Relaxed point defects in SrNb8O14 (Pbam)

Each is one defect in a periodic cell, named by the atoms that it adds and removes. Nearby atoms may have rearranged, and its site needn't be the most stable one. Unless it was free, the lattice is the bulk crystal's, which may come from another functional.

One interstitial N atom (NNb32O56Sr4), relaxed in PBEsol with the lattice free:
93
Lattice="-9.2155 -0.0269 -5.9247 9.2155 0.0269 -5.9247 -0.0298 -10.2466 5.9246" pbc="T T T"
O -0.012 -5.126 -8.853
O -2.44 -1.853 -8.885
Nb 1.073 -1.617 -8.917
O -4.605 -0.016 -8.883
O -2.338 -4.304 -7.402
O -4.556 -2.621 -7.375
O -0.004 -2.445 -7.414
O 2.22 -0.888 -7.39
Nb -1.252 -6.133 -7.343
Nb 1.227 -4.119 -7.343
Nb -3.451 -0.8 -7.313
Nb 5.773 -0.776 -7.311
N -0.012 -5.126 -6.068
Nb 1.055 -6.912 -5.923
O -2.517 -6.675 -5.917
O 2.493 -3.577 -5.917
Nb -1.079 -3.34 -5.923
Nb -5.707 -1.712 -5.932
Nb 3.531 -1.671 -5.923
O -2.171 -1.599 -5.929
O 7.053 -1.523 -5.931
Nb -3.454 -0.803 -4.55
O -2.24 -9.362 -4.471
O 4.535 -7.637 -4.481
Nb -1.165 -6.003 -4.522
O 2.321 -5.983 -4.478
O -2.346 -4.269 -4.478
Nb 1.141 -4.249 -4.522
O 6.812 -4.219 -4.481
O -9.172 -2.553 -4.472
O -4.559 -2.614 -4.481
O 4.67 -2.572 -4.458
O -7.011 -0.89 -4.496
O 2.216 -0.89 -4.471
Nb 5.773 -0.778 -4.548
O -0.021 -7.775 -4.436
O -0.003 -2.477 -4.436
O -0.025 -10.234 -2.978
Nb -1.108 -8.593 -2.958
O 2.422 -8.401 -2.973
O -2.195 -6.908 -2.986
O 6.988 -6.908 -2.99
Nb 3.516 -6.784 -2.976
O -4.618 -5.139 -2.997
O -0.012 -5.126 -2.979
O 4.594 -5.112 -2.997
Nb -3.541 -3.468 -2.976
O -7.012 -3.343 -2.99
O 2.171 -3.343 -2.986
O -2.446 -1.851 -2.973
Nb 1.083 -1.658 -2.958
O -4.605 -0.016 -2.977
O 0 -0.017 -2.978
Nb -5.72 -6.804 -2.937
Nb 5.695 -3.447 -2.937
O -2.234 -9.38 -1.459
O 6.971 -9.336 -1.465
O -4.684 -7.658 -1.45
O -0.074 -7.723 -1.454
O 4.533 -7.649 -1.471
O -6.902 -5.974 -1.477
O 2.384 -6.005 -1.451
O -2.408 -4.246 -1.451
O -4.557 -2.603 -1.471
O 0.049 -2.529 -1.454
O 2.21 -0.872 -1.459
Nb -5.789 -9.478 -1.389
Nb 3.418 -9.449 -1.387
Nb -1.179 -5.909 -1.371
Nb 1.155 -4.343 -1.371
Sr -0.005 -10.176 -0.015
O -7.068 -8.68 -0.005
O 2.138 -8.702 -0.006
Nb -3.533 -8.566 -0.008
Nb 5.66 -8.553 0.002
Nb 1.081 -6.819 -0.002
O -2.44 -6.687 0
Sr -4.539 -5.126 0.048
Sr 4.515 -5.125 0.048
O 2.416 -3.565 0
Nb -1.106 -3.432 -0.002
Sr -0.019 -0.075 -0.015
Nb -5.786 -9.476 1.374
O -2.229 -9.388 1.429
Nb 3.418 -9.447 1.377
O 2.379 -6.006 1.443
Nb -1.17 -5.904 1.379
Nb 1.146 -4.347 1.379
O -0.068 -7.726 1.453
O 4.521 -7.653 1.467
Nb -1.097 -8.634 2.932
O 2.415 -8.399 2.965
O -0.021 -7.807 4.435
